Relaxed point defects in Cu2InGaSe4 (I-4)

Each is one defect in a periodic cell, named by the atoms that it adds and removes. Nearby atoms may have rearranged, and its site needn't be the most stable one. Unless it was free, the lattice is the bulk crystal's, which may come from another functional.

One Se vacancy (Cu12Ga6In6Se23, charge +2), relaxed in r2SCAN:
47
Lattice="2.8508 -8.5524 -5.701 2.8508 8.5524 -5.701 8.5524 -2.8508 5.701" pbc="T T T"
Cu 5.714 -2.873 -8.554
Cu 5.672 2.839 -8.562
Se 4.204 -4.175 -7.174
Se 7.311 -1.608 -7.233
Se 4.163 1.503 -7.231
In 5.311 -0.512 -6.138
Cu 8.576 -2.972 -5.697
Cu 2.917 -2.776 -5.676
In 5.626 -5.711 -5.627
Se 9.881 -1.538 -4.278
Se 4.145 4.188 -4.31
Se 4.13 -7.243 -4.189
Se 7.224 -4.228 -4.196
Se 12.921 -4.216 -4.209
Se 4.168 -1.463 -4.084
Ga 5.701 -8.539 -2.894
Ga 11.357 -2.873 -2.91
Cu 8.556 -5.7 -2.801
Ga 5.741 -2.875 -2.845
Cu 2.792 0.086 -2.798
Cu 8.906 -0.366 -2.514
Ga 5.34 3.253 -2.504
Se 10.085 -10.081 -1.483
Se 7.078 -7.103 -1.508
Se 4.341 -4.382 -1.513
Se 10.061 -4.358 -1.476
Se 1.352 -1.331 -1.496
Se 7.021 -1.298 -1.489
Se 4.35 1.367 -1.46
Se 10.089 1.376 -1.512
Se 7.148 4.396 -1.524
Cu 6.086 -5.378 -0.324
In 8.604 -8.561 0.005
In 2.889 -2.817 -0.022
In 8.539 -2.832 0.002
Cu 11.328 -0.061 -0.046
Cu 5.72 0.05 0.024
In 8.556 2.797 0.032
Cu 11.397 5.663 0
Se 10.105 -7.03 1.472
Se 7.027 -4.339 1.519
Se 4.378 -1.312 1.464
Se 10.046 -1.325 1.503
Se 7.026 1.357 1.528
Ga 8.597 -5.687 2.807
Cu 5.731 -2.756 2.808
Ga 8.546 0.011 2.872

One Se vacancy (Cu12Ga6In6Se23, charge +1, atomic moments summing to 0.7 μB), relaxed in r2SCAN:
47
Lattice="2.8508 -8.5524 -5.701 2.8508 8.5524 -5.701 8.5524 -2.8508 5.701" pbc="T T T"
Cu 5.669 2.856 -8.564
Cu 5.736 -2.856 -8.53
Se 4.201 -4.199 -7.165
Se 7.404 -1.605 -7.242
Se 4.175 1.54 -7.224
In 5 -0.892 -6.439
Cu 8.587 -3.023 -5.716
Cu 14.219 -2.887 -5.665
Cu 2.975 -2.695 -5.657
In 5.627 -5.713 -5.598
Se 9.869 -1.542 -4.315
Se 4.123 4.197 -4.326
Se 4.141 -7.252 -4.168
Se 7.207 -4.205 -4.18
Se 12.892 -4.21 -4.194
Se 4.183 -1.415 -3.966
Ga 5.725 -8.57 -2.883
Ga 11.364 -2.786 -2.889
Cu 8.577 -5.669 -2.815
Ga 5.702 -2.853 -2.817
Cu 2.769 0.101 -2.723
Cu 8.921 -0.386 -2.531
Ga 5.275 3.328 -2.466
Se 7.168 4.385 -1.556
Se 10.073 -10.085 -1.478
Se 7.111 -7.091 -1.533
Se 4.355 -4.415 -1.485
Se 10.058 -4.325 -1.481
Se 1.321 -1.333 -1.454
Se 7.05 -1.304 -1.474
Se 10.096 1.36 -1.528
Se 4.352 1.397 -1.442
Cu 6.104 -5.41 -0.304
Cu 11.322 -0.082 -0.053
In 8.602 -8.545 0.011
In 2.899 -2.827 -0.024
In 8.547 -2.833 0.019
Cu 5.76 0.086 0.004
In 8.577 2.801 0.005
Se 10.128 -7.002 1.446
Se 4.407 -1.292 1.412
Se 7.035 -4.349 1.53
Se 10.057 -1.332 1.52
Se 7.052 1.378 1.526
Ga 8.618 -5.695 2.813
Cu 5.727 -2.736 2.783
Ga 8.544 0 2.876
